Relaxed surfaces of K4Si2OHF11 (P212121)

Miller indices refer to the conventional cell with roughly a = 8.1 Å, b = 8.1 Å, c = 16.2 Å. A slab's termination, or an adsorbate's site, needn't be the most stable one. Unless it was free, the lattice is the bulk crystal's, which may come from another functional.

A (111) slab (88 F, 8 H, 32 K, 8 O and 16 Si atoms), relaxed in r2SCAN with the first 66 atoms held:
152
Lattice="11.2642 0 0 -5.5625 17.5128 0 0 0 28.3367" pbc="T T F"
F 8.294 8.563 11.879
Si 4.254 12.991 11.948
F -5.234 17.328 11.855
Si -1.148 12.918 11.99
F 2.693 8.541 12.093
F 5.909 8.529 12.091
F 0.317 8.499 12.287
K -1.253 6.185 12.507
K 4.347 6.227 12.488
F -1.197 14.57 12.465
F 4.254 14.604 12.477
K -3.996 14.799 12.501
K 1.527 15.125 12.495
F 7.173 6.547 12.57
F 1.538 6.522 12.753
F -2.486 12.595 12.997
F 2.937 12.65 12.98
O 8.75 3.798 13.113
Si 7.19 8.154 13.117
H 7.794 3.803 13.192
H 0.828 12.541 13.247
F 5.338 12.586 13.184
F 3.284 3.801 13.27
O -0.128 12.489 13.307
F -0.156 3.693 13.423
Si 1.619 8.131 13.353
F 5.686 3.728 13.47
F 7.217 9.759 13.678
K 7.049 1.203 13.834
F 1.58 9.772 13.848
K 1.468 1.526 13.89
F 9.829 1.702 13.906
F 4.354 1.767 13.924
K -1.245 10.086 13.949
H 5.717 16.668 13.854
K 4.386 10.094 13.954
F 8.477 7.786 14.154
O 2.991 7.782 14.33
Si 9.77 3.337 14.419
F 6.098 7.745 14.35
Si 4.368 3.369 14.496
F 0.499 7.737 14.565
F -3.141 16.497 14.554
F 2.524 16.373 14.729
O 5.631 16.39 14.768
F 0.145 16.286 14.909
F -1.445 4.937 15.048
F 4.369 4.97 15.059
K 1.354 5.14 15.159
H 2.906 7.446 15.224
K -1.389 14.013 15.24
K 4.275 14.034 15.282
F -4.18 14.43 15.25
K 7.095 5.394 15.362
F 1.45 14.338 15.411
F 3.056 3.013 15.512
F 8.483 2.967 15.459
F -0.382 2.909 15.663
F 5.444 2.928 15.714
Si -4.261 16.072 15.755
F -2.524 11.572 16.047
Si 1.432 15.946 15.956
F 3.303 11.525 16.075
F 5.702 11.447 16.272
F -0.135 11.516 16.258
F 1.341 0.162 16.362
H 3.36 5.799 7.238
F -0.07 5.484 8.101
O 3.032 5.502 8.088
F 5.548 5.506 8.089
F 8.748 5.523 8.059
H 6.061 0.374 8.419
K 7.135 3.298 8.645
F 9.939 3.499 8.643
K 1.489 3.231 8.66
F 4.356 3.479 8.677
Si -1.313 5.125 9.152
Si 4.309 5.118 9.171
O 5.834 0.661 9.304
F 8.323 0.684 9.337
F 2.566 0.683 9.436
F 0.161 0.59 9.588
F -1.291 6.713 9.775
F 4.35 6.709 9.821
K 7.149 6.871 9.859
K 1.503 6.811 9.986
K 4.348 15.889 10.037
F 1.584 16.165 9.966
K -1.299 15.879 10.079
F -4.095 16.144 10.108
F -0.142 4.693 10.348
F 3.121 4.699 10.339
F 5.516 4.71 10.344
F 8.733 4.736 10.294
Si 7.092 0.298 10.431
Si 1.448 0.252 10.618
F 3.174 13.402 10.726
F -2.267 13.349 10.757
F 5.574 13.343 10.931
F 7.081 1.905 11.018
F 0.15 13.276 10.959
K 4.296 2.258 11.112
K 9.887 2.296 11.147
F 1.415 1.862 11.176
K 1.546 10.921 11.276
K 7.201 11.179 11.387
F -1.204 11.311 11.416
F 4.266 11.372 11.442
F 0.347 17.423 11.617
F 2.734 17.451 11.608
F -2.848 17.431 11.696
K 4.156 0.323 16.364
K 9.775 0.37 16.404
K 7.154 9.108 16.432
F 6.977 0.061 16.456
K 1.483 9.392 16.612
F 4.364 9.527 16.798
F -1.426 9.564 16.751
F -2.94 15.705 16.796
F 2.723 15.608 16.985
F 5.928 15.62 16.987
F 0.319 15.525 17.15
F 2.633 6.806 17.156
F 0.251 6.768 17.31
Si -1.445 11.184 17.299
F 5.922 6.788 17.41
F 8.317 6.766 17.409
Si 4.408 11.159 17.361
F 4.36 12.824 17.743
K -4.166 13.283 17.741
K -1.333 4.646 17.818
K 4.329 4.659 17.798
F 1.512 4.794 17.822
F -1.451 12.799 17.799
K 1.515 13.032 17.819
F 7.07 4.793 17.978
F -2.772 10.823 18.299
F 3.059 10.85 18.343
Si 1.502 6.399 18.41
H 6.381 10.66 18.526
F -0.356 10.77 18.516
Si 7.125 6.402 18.598
O 5.441 10.78 18.679
F 1.516 8.02 18.912
F 7.105 8.053 19.031
K -1.306 8.236 19.145
K 4.311 8.317 19.21
F 2.791 6.054 19.422
F 0.355 6.005 19.557
O 8.402 6.022 19.686
F 5.89 6.05 19.684
H 8.066 5.729 20.533

A (102) slab (88 F, 8 H, 32 K, 8 O and 16 Si atoms), relaxed in r2SCAN:
152
Lattice="8.0141 0 0 0 22.9262 0 0 0 27.8056" pbc="T T F"
H 6.059 0.516 7.593
H 5.956 17.64 7.551
F 6.001 19.839 8.44
O 6.065 0.17 8.486
F 6.022 2.685 8.507
F 6.014 11.626 8.535
F 5.997 14.084 8.5
O 5.961 17.318 8.453
F 6.004 5.927 8.585
F 6.032 8.384 8.573
Si 6.012 12.875 9.649
Si 5.977 18.606 9.593
Si 6.057 1.439 9.652
F 7.762 1.518 9.719
K 4.195 4.282 9.744
K 7.88 4.329 9.74
F 4.302 7.18 9.74
Si 5.999 7.165 9.716
K 4.137 10.044 9.747
F 4.317 12.862 9.72
F 7.71 12.888 9.694
K 7.859 15.757 9.735
F 7.681 18.625 9.693
F 4.27 18.688 9.674
K 7.848 21.438 9.72
K 4.171 21.508 9.722
F 4.35 1.446 9.754
F 7.694 7.134 9.795
K 7.857 10.017 9.813
K 4.14 15.712 9.776
F 5.952 17.424 10.846
F 5.989 19.824 10.839
F 6.091 0.236 10.888
F 6.046 2.639 10.901
F 6.029 11.698 10.913
F 6.015 14.086 10.884
F 5.964 5.969 10.969
F 5.995 8.36 10.952
F 2.205 3.104 11.244
F 2.094 5.482 11.229
F 1.972 11.213 11.231
F 2.027 16.918 11.229
F 1.919 22.643 11.222
F 1.852 8.854 11.332
F 2.145 14.56 11.345
F 1.792 20.265 11.27
K 0.125 1.516 12.411
F 0.414 4.213 12.38
Si 2.106 4.299 12.449
K 3.873 7.274 12.435
F 3.669 9.968 12.407
K 0.049 12.936 12.386
F 0.327 15.683 12.414
K 3.968 18.64 12.356
F 3.603 21.377 12.374
K 4.04 1.332 12.492
F 3.807 4.377 12.517
K 0.014 7.109 12.536
Si 1.974 10.095 12.527
K 4.054 12.878 12.497
Si 2.022 15.802 12.53
K 7.923 18.55 12.469
Si 1.912 21.47 12.455
F 0.207 21.565 12.537
F 0.279 10.154 12.601
F 3.721 15.868 12.606
H 5.544 5.355 13.466
H 6.499 22.531 13.51
F 2.117 3.083 13.634
F 2.004 5.486 13.631
F 2.027 22.681 13.619
F 1.964 8.85 13.708
O 2.199 11.346 13.685
F 2.032 14.576 13.724
O 1.802 17.065 13.684
F 1.901 20.283 13.664
F 6.039 2.353 14.081
O 6.206 5.584 14.121
F 5.971 8.079 14.098
F 5.908 19.573 14.142
O 5.809 22.79 14.122
F 6.011 11.443 14.175
F 6.124 13.846 14.171
F 6.034 17.174 14.187
H 1.537 11.574 14.339
H 2.492 17.324 14.296
F 7.728 1.061 15.2
F 4.286 6.775 15.205
Si 6.029 1.127 15.276
K 0.047 4.051 15.309
Si 5.981 6.834 15.279
K 4.021 9.82 15.27
F 7.814 12.552 15.288
K 0.033 15.597 15.313
F 4.214 18.29 15.268
K 3.916 21.305 15.337
F 4.334 1.246 15.392
K 4.056 3.993 15.419
F 7.676 6.961 15.399
K 7.881 9.655 15.371
Si 6.113 12.63 15.357
F 4.421 12.717 15.425
K 4.132 15.413 15.395
Si 5.919 18.385 15.35
F 7.61 18.478 15.432
K 7.975 21.215 15.449
F 6.152 2.369 16.461
F 5.859 8.075 16.474
F 5.799 19.59 16.536
F 6.034 0.011 16.576
F 5.979 5.716 16.574
F 6.101 11.447 16.577
F 6.212 13.825 16.562
F 5.926 17.212 16.584
F 1.957 10.96 16.837
F 2.008 2.843 16.921
F 2.022 5.231 16.893
F 1.988 8.569 16.853
F 2.039 14.29 16.905
F 2.084 16.693 16.918
F 1.982 20.031 16.966
F 1.945 22.431 16.96
K 0.133 1.217 18.03
K 3.85 6.912 17.992
F 3.687 9.795 18.011
K 3.852 1.172 18.07
F 3.703 4.041 18.112
F 0.31 4.067 18.086
K 0.13 6.885 18.059
F 0.295 9.749 18.066
Si 1.992 9.764 18.089
K 0.188 12.647 18.061
K 3.873 12.6 18.065
F 3.755 15.411 18.087
F 0.343 15.483 18.052
K 0.164 18.347 18.084
K 3.841 18.417 18.086
F 0.263 21.167 18.132
F 3.674 21.23 18.113
Si 2.005 4.054 18.157
Si 2.049 15.49 18.153
Si 1.97 21.249 18.213
F 2.025 8.545 19.233
F 1.997 11.002 19.221
F 1.99 2.845 19.305
F 2.007 5.303 19.271
F 2.015 14.244 19.298
O 2.058 16.759 19.32
F 1.994 20.016 19.366
O 1.954 22.537 19.353
H 2.052 16.413 20.212
H 1.948 22.215 20.255

A (111) slab (88 F, 8 H, 32 K, 8 O and 16 Si atoms), relaxed in r2SCAN with the first 63 atoms held:
152
Lattice="11.2642 0 0 -5.5625 17.5128 0 0 0 27.653" pbc="T T F"
F -0.382 2.909 11.563
F 5.444 2.928 11.615
Si -4.261 16.072 11.655
F -2.524 11.572 11.947
Si 1.432 15.946 11.856
F 3.303 11.525 11.976
F 5.702 11.447 12.172
F -0.135 11.516 12.159
F 1.341 0.162 12.263
F 6.967 0.048 12.389
K 4.165 0.473 12.373
K 9.799 0.482 12.375
K 7.136 9.058 12.387
K 1.453 9.348 12.54
F 4.356 9.498 12.635
F -1.433 9.561 12.66
F -2.959 15.714 12.725
F 2.713 15.619 12.898
F 5.929 15.63 12.905
F 2.592 6.752 13.113
F 0.329 15.517 13.088
Si 4.415 11.107 13.224
Si -1.448 11.179 13.181
F 0.208 6.718 13.325
F 8.255 6.73 13.326
F 5.88 6.688 13.52
K -1.355 4.416 13.721
K 4.309 4.374 13.741
F -1.448 12.793 13.71
F 4.365 12.759 13.698
K 1.567 12.988 13.734
K -4.174 13.314 13.728
F 1.471 4.736 13.804
F 7.101 4.711 13.987
F -2.765 10.839 14.213
F 3.076 10.783 14.23
O 3.049 1.987 14.346
H 2.093 1.992 14.426
Si 1.489 6.343 14.35
F -0.363 10.775 14.417
F 8.846 1.99 14.503
O 5.434 10.678 14.54
H 6.39 10.73 14.48
Si 7.182 6.32 14.587
F -0.016 1.917 14.704
F 5.407 1.882 14.656
F 1.516 7.948 14.911
F 7.142 7.961 15.081
H 0.015 14.857 15.087
K -4.216 16.904 15.067
K 1.468 17.227 15.123
F -1.435 17.404 15.139
K -1.316 8.283 15.187
K 4.318 8.275 15.183
F 4.354 17.469 15.157
F 2.776 5.975 15.387
F 0.396 5.934 15.583
O 8.554 5.971 15.563
Si 4.068 1.526 15.652
Si 9.931 1.558 15.73
F 6.061 5.926 15.798
F 2.422 14.686 15.787
F -3.177 14.562 15.962
F 6.028 8.265 8.067
F 8.466 8.296 8.068
F 2.755 8.481 8.132
F 0.329 8.42 8.266
K -1.132 6.183 8.451
K 4.331 6.201 8.529
F 7.273 6.297 8.735
F 1.564 6.442 8.734
O 8.664 3.54 8.985
H 8.055 4.28 9.021
Si 7.25 7.955 9.16
F -0.145 3.648 9.317
F 3.138 3.731 9.262
Si 1.627 8.067 9.299
F 5.55 3.747 9.37
F 7.228 9.581 9.696
H 5.856 16.264 9.705
K 7.042 1.351 9.802
F 9.864 1.629 9.839
K 4.437 9.808 9.841
K 1.408 1.541 9.885
F 4.322 1.718 9.877
K -1.246 9.746 9.884
F 1.555 9.692 9.87
Si 9.758 3.264 10.275
F 6.059 7.598 10.346
F 8.439 7.626 10.348
Si 4.297 3.324 10.417
O 2.96 7.7 10.351
F 0.473 7.644 10.517
F -3.118 16.491 10.472
F 2.523 16.364 10.644
O 5.665 16.418 10.631
F -1.536 4.887 10.834
F 0.126 16.281 10.833
F 4.262 4.922 11.018
K 1.347 5.087 11.061
H 2.828 7.356 11.236
F -4.196 14.425 11.166
K 7.029 5.282 11.322
K -1.403 14.14 11.273
K 4.243 14.112 11.339
F 1.437 14.321 11.348
F 8.516 2.896 11.401
F 3.042 2.923 11.5
O -0.081 14.576 15.997
F 5.71 14.55 16.01
F 4.113 3.135 16.258
F 9.933 3.16 16.273
K 6.985 3.284 16.267
K 1.406 3.502 16.469
H 8.614 6.263 16.472
K 4.146 12.231 16.471
K -1.495 12.258 16.506
F 1.364 12.619 16.473
F 6.94 12.571 16.596
F 2.764 1.15 16.675
F 8.613 1.186 16.741
F -0.253 1.109 16.935
F 5.177 1.092 16.882
Si 1.289 14.259 17.007
Si -4.337 14.184 17.151
F -0.348 9.708 17.293
F -2.739 9.8 17.318
F 2.937 9.849 17.329
F 5.323 9.857 17.409
F -4.334 15.805 17.642
F 1.333 15.878 17.564
K -1.494 16.129 17.647
K 4.13 16.086 17.601
K 1.371 7.715 17.742
F -1.669 7.745 17.825
K 6.819 7.768 17.893
F 4.116 7.862 17.943
F 2.595 13.9 18.043
F -3.103 13.813 18.238
F 0.202 13.814 18.226
F 5.747 13.792 18.281
Si -1.545 9.362 18.474
Si 4.094 9.474 18.544
F -1.522 11.003 18.956
F 4.076 11.095 19.03
K 1.273 11.351 18.965
K 6.94 11.344 19.072
O -0.275 8.921 19.539
F -2.779 9.022 19.576
F 2.849 9.092 19.585
F 5.291 9.102 19.655
H -0.601 8.678 20.406

A (012) slab (88 F, 8 H, 32 K, 8 O and 16 Si atoms), relaxed in r2SCAN:
152
Lattice="7.9156 0 0 0 23.0627 0 0 0 26.8608" pbc="T T F"
F 7.868 1.007 7.943
F 7.876 21.588 7.913
F 0.055 4.289 8.008
F 0.062 6.767 8.014
F 0.039 15.847 7.979
F 0.004 18.31 7.991
F 7.864 10.09 8.075
F 7.891 12.552 8.07
H 2.109 22.818 8.191
H 5.83 5.552 8.277
Si 0.038 17.07 9.117
Si 0.023 22.813 9.064
O 1.765 22.825 9.086
Si 0.001 5.53 9.153
F 1.701 5.513 9.247
O 6.172 5.531 9.173
K 1.813 8.476 9.217
F 6.165 11.338 9.236
Si 7.855 11.326 9.208
K 6.058 14.242 9.152
F 1.732 17.105 9.152
F 6.26 17.057 9.2
K 1.84 19.909 9.233
K 6.096 19.907 9.227
F 6.235 22.812 9.169
K 6.122 2.619 9.286
K 1.817 2.656 9.31
F 1.636 11.31 9.286
K 1.851 14.147 9.289
K 6.072 8.434 9.372
F 0.029 0.93 10.344
F 0.03 21.608 10.313
F 7.904 4.329 10.409
F 0.001 6.716 10.418
F 0.08 15.877 10.357
F 0.034 18.266 10.374
F 7.825 10.132 10.454
F 7.853 12.522 10.456
F 3.915 15.372 10.719
F 4.016 21.08 10.717
F 4.05 1.385 10.849
F 3.907 3.765 10.787
F 3.844 7.2 10.815
F 3.977 9.597 10.797
F 4.043 12.972 10.794
F 3.925 18.699 10.822
O 5.801 14.418 11.83
O 2.097 8.624 11.894
K 1.988 16.988 11.915
F 2.235 20.012 11.919
K 5.991 22.739 11.866
Si 4.027 2.603 12.028
F 5.705 2.717 11.972
K 2.013 5.405 11.954
K 5.89 5.59 11.953
Si 3.799 8.419 12.019
K 5.856 11.172 12.007
K 1.981 11.381 12.01
Si 4.097 14.222 11.965
K 6.022 17.113 12.018
Si 3.919 19.94 11.978
F 5.612 19.883 12.044
K 1.955 22.827 11.952
F 2.335 2.511 12.089
F 5.519 8.311 12.092
F 2.38 14.116 12.052
H 6.429 13.829 12.25
H 1.476 8.066 12.366
F 3.997 15.471 13.136
F 3.929 21.199 13.117
F 3.982 3.839 13.191
F 3.695 7.232 13.223
F 3.919 9.643 13.218
F 4.207 13.06 13.2
F 3.821 18.792 13.23
F 4.145 1.432 13.256
F 7.653 1.123 13.638
F 0.188 6.923 13.605
F 7.779 12.626 13.631
F 7.877 21.775 13.643
F 0.024 4.516 13.67
F 7.886 10.218 13.744
F 0.039 15.946 13.725
F 0.25 18.357 13.66
H 5.434 0.288 14.495
H 2.471 17.589 14.61
F 1.562 0.044 14.769
Si 0.07 5.752 14.833
F 6.292 5.844 14.771
F 1.654 11.535 14.817
K 2.064 14.304 14.843
F 6.338 17.301 14.809
Si 7.757 22.998 14.842
K 1.932 2.765 14.907
K 5.971 2.949 14.907
F 1.748 5.638 14.889
K 5.912 8.59 14.909
F 6.193 11.405 14.942
Si 7.877 11.477 14.883
K 5.945 14.429 14.946
Si 0.139 17.195 14.895
K 5.939 20.036 14.851
K 1.899 20.245 14.854
K 2.033 8.678 14.995
O 1.843 16.999 15.031
O 6.055 22.793 14.967
F 7.802 1.155 16.046
F 0.092 6.97 16.012
F 7.883 12.718 16.039
F 7.864 4.59 16.074
F 0.059 10.337 16.144
F 7.873 16.046 16.142
F 0.085 18.445 16.067
F 0.019 21.82 16.064
F 3.959 1.639 16.443
F 3.896 18.895 16.405
F 3.868 21.285 16.407
F 3.946 4.026 16.451
F 3.987 7.425 16.516
F 3.987 9.81 16.548
F 3.992 13.151 16.487
F 4.037 15.54 16.504
K 2.114 22.984 17.489
F 5.659 2.842 17.614
K 2.164 5.735 17.574
K 5.775 5.699 17.551
K 2.138 11.51 17.634
K 5.797 11.508 17.628
K 5.809 17.271 17.572
F 2.207 20.079 17.625
F 5.594 20.108 17.575
K 5.771 22.942 17.644
O 2.214 2.824 17.688
Si 3.959 2.825 17.708
F 2.277 8.606 17.692
Si 3.996 14.348 17.744
F 5.69 14.312 17.709
F 2.302 14.36 17.661
K 2.1 17.175 17.709
Si 3.897 20.092 17.653
Si 3.981 8.605 17.797
O 5.723 8.592 17.775
H 1.872 2.803 18.584
H 6.067 8.599 18.67
F 4.02 1.587 18.847
F 3.933 18.866 18.791
F 3.906 21.327 18.786
F 4.013 4.066 18.853
F 3.91 7.348 18.917
F 3.918 9.829 18.948
F 3.962 13.107 18.87
F 3.997 15.57 18.882
